Relaxed point defects in MgZr2Li2N4 (R-3m)

Each is one defect in a periodic cell, named by the atoms that it adds and removes. Nearby atoms may have rearranged, and its site needn't be the most stable one. Unless it was free, the lattice is the bulk crystal's, which may come from another functional.

One N vacancy (Li24Mg12N47Zr24), relaxed in r2SCAN:
107
Lattice="9.7335 5.6196 0 0 -11.2393 0 3.2445 -14.9857 -10.5677" pbc="T T T"
Mg 4.868 -23.419 -10.551
Mg 3.257 -20.597 -10.562
Mg 9.722 -20.599 -10.562
Mg 11.356 -17.795 -10.551
Mg 3.242 -14.986 -10.551
Mg 6.488 -15 -10.562
Mg 9.736 -14.987 -10.552
Mg 8.109 -12.179 -10.551
Mg 11.355 -12.174 -10.551
Mg 6.489 -20.663 -10.535
Mg 4.817 -17.768 -10.534
Mg 8.161 -17.768 -10.534
N 3.246 -22.481 -9.228
N 4.869 -19.668 -9.234
N 8.109 -19.668 -9.233
N 3.243 -16.858 -9.231
N 6.488 -16.862 -9.234
N 9.735 -16.859 -9.233
N 4.866 -14.051 -9.227
N 8.112 -14.05 -9.228
N 11.357 -14.049 -9.228
N 6.489 -11.242 -9.232
N 9.733 -11.24 -9.228
N 11.355 -8.429 -9.227
Zr 3.242 -18.735 -7.998
Zr 6.488 -18.734 -8.025
Zr 4.866 -15.921 -8.002
Zr 8.111 -15.92 -8.004
Zr 11.357 -15.923 -8.015
Zr 3.244 -13.114 -8.012
Zr 6.489 -13.116 -8.009
Zr 9.734 -13.114 -8.013
Zr 4.865 -10.306 -8.004
Zr 8.114 -10.305 -8.004
Zr 11.355 -10.303 -8.013
Zr 9.736 -7.495 -7.997
N 4.865 -17.794 -6.782
N 3.246 -14.985 -6.783
N 6.489 -14.982 -6.782
N 9.732 -14.985 -6.786
N 4.869 -12.172 -6.782
N 8.113 -12.171 -6.783
N 11.358 -12.175 -6.782
N 3.245 -9.366 -6.784
N 6.489 -9.365 -6.787
N 9.733 -9.362 -6.782
N 8.11 -6.552 -6.784
N 11.353 -6.554 -6.781
Li 6.485 -16.863 -5.923
Li 3.243 -16.846 -5.917
Li 4.857 -14.051 -5.917
Li 11.35 -14.063 -5.923
Li 8.122 -14.042 -5.923
Li 3.241 -11.243 -5.922
Li 6.498 -11.232 -5.923
Li 9.739 -11.238 -5.921
Li 4.874 -8.438 -5.925
Li 8.094 -8.422 -5.925
Li 11.369 -8.437 -5.916
Li 9.726 -5.61 -5.924
Li 1.593 -12.167 -4.664
Li 4.893 -12.164 -4.664
Li 9.71 -9.347 -4.665
Li 1.628 -6.586 -4.664
Li 4.86 -6.584 -4.664
Li 6.511 -3.732 -4.665
Li 3.246 -14.987 -4.623
Li 8.105 -12.178 -4.647
Li 3.246 -9.358 -4.649
Li 6.489 -9.368 -4.647
Li 8.118 -6.559 -4.648
Li 9.732 -3.748 -4.646
N 1.63 -14.056 -3.766
N 4.858 -14.056 -3.765
N 3.244 -11.253 -3.786
N 6.492 -11.239 -3.774
N 9.744 -11.236 -3.786
N 1.62 -8.437 -3.775
N 4.868 -8.437 -3.775
N 8.106 -8.431 -3.775
N 3.244 -5.613 -3.764
N 6.478 -5.617 -3.785
N 9.729 -5.619 -3.774
N 8.116 -2.811 -3.775
Zr 3.244 -13.029 -2.618
Zr 1.551 -4.723 -2.617
Zr 4.938 -4.724 -2.615
Zr 1.617 -10.281 -2.543
Zr 4.872 -10.281 -2.542
Zr 8.09 -10.307 -2.543
Zr 3.245 -7.482 -2.541
Zr 6.504 -7.507 -2.543
Zr 9.742 -7.497 -2.542
Zr 8.133 -4.688 -2.542
Zr 6.48 -1.877 -2.543
Zr 9.718 -1.888 -2.543
N 1.637 -12.184 -1.341
N 3.244 -9.362 -1.336
N 6.489 -9.366 -1.33
N 8.115 -6.558 -1.335
N 1.622 -6.539 -1.341
N 4.867 -6.54 -1.341
N 6.475 -3.755 -1.342
N 9.733 -3.746 -1.33
N 4.852 -0.944 -1.342
N 8.108 -0.938 -1.337
N 9.748 1.865 -1.342
